Crystal record: La3BiS3 (C2/m)

La3BiS3 was built from La3BiO3 (C2/m; itself a constructed crystal) by replacing O by S.

We optimised the atoms and lattice with plane-wave HSE06 in our DFT code, keeping the symmetry. For comparison we relaxed it with r2SCAN (our DFT code) and the machine-learned potential SevenNet-l3i5+D3(BJ).

Computing times, on virtual CPUs of a shared AMD EPYC server
Method | k-points | One run
HSE06 (our DFT code) | 4×4×4 | 69 s on 6 CPUs
r2SCAN (our DFT code) | 6×6×6 | 3.1 min on 2 CPUs
r2SCAN+D3(BJ)-ATM (our DFT code) | 6×6×6 | 2.3 min on 4 CPUs
HISS (our DFT code) | 4×4×4 | 2.2 min on 6 CPUs
SevenNet-l3i5+D3(BJ) | n/a | under 1 s on 1 CPU
One run is the wall time to compute the 14-atom cell from scratch, at fixed geometry with those k-points, plus any analysis of its bands, orbitals and charges, which differs between methods. Semilocal runs correct the energies, forces and stresses of HSE06 (our DFT code) and HISS (our DFT code) for a coarse k-mesh, and a single run's time leaves them out.

An atom moved by 1.5 Å as the cell relaxed, so its bonds may not be those that it was built with. The cell's proportions changed by 30% as it relaxed. Spin-orbit coupling is left out of the properties listed below, though the crystal holds Bi. The formation energy's elemental references include the S8 molecule. The HSE06 k-mesh is coarse, which can put its gap about 0.05 eV off.

data_La3BiS3
_symmetry_space_group_name_H-M 'C2/m'
_symmetry_Int_Tables_number 12
_cell_length_a 15.355
_cell_length_b 4.488
_cell_length_c 15.05
_cell_angle_alpha 90
_cell_angle_beta 113.3
_cell_angle_gamma 90
loop_
_atom_site_label
_atom_site_fract_x
_atom_site_fract_y
_atom_site_fract_z
S1 0.0812 0 0.198
S2 0.3464 0 0.5828
S3 0.3593 0 0.0358
La1 0.2506 0 0.3765
La2 0.1956 0 0.0874
La3 0.4875 0 0.2393
Bi1 0.1642 0 0.7354

Property | HSE06 | r2SCAN | SevenNet-l3i5+D3(BJ)
Band gap (eV) | 1.33 | 1.14 | n/a
Formation energy (eV/atom) | −2.046 | −2.107 | −1.868
Volume per atom (Å³) | 34.02 | 34.27 | 32.92
Bulk modulus (GPa) | n/a | n/a | 50
Harmonic-mean electron mass (m_e) | n/a | 0.486 | n/a

In HSE06 the gap is indirect. AM05 in the program VASP disagrees on the band gap, giving 0.80 eV.

At 0 K, HSE06 finds no imaginary vibration at the zone centre.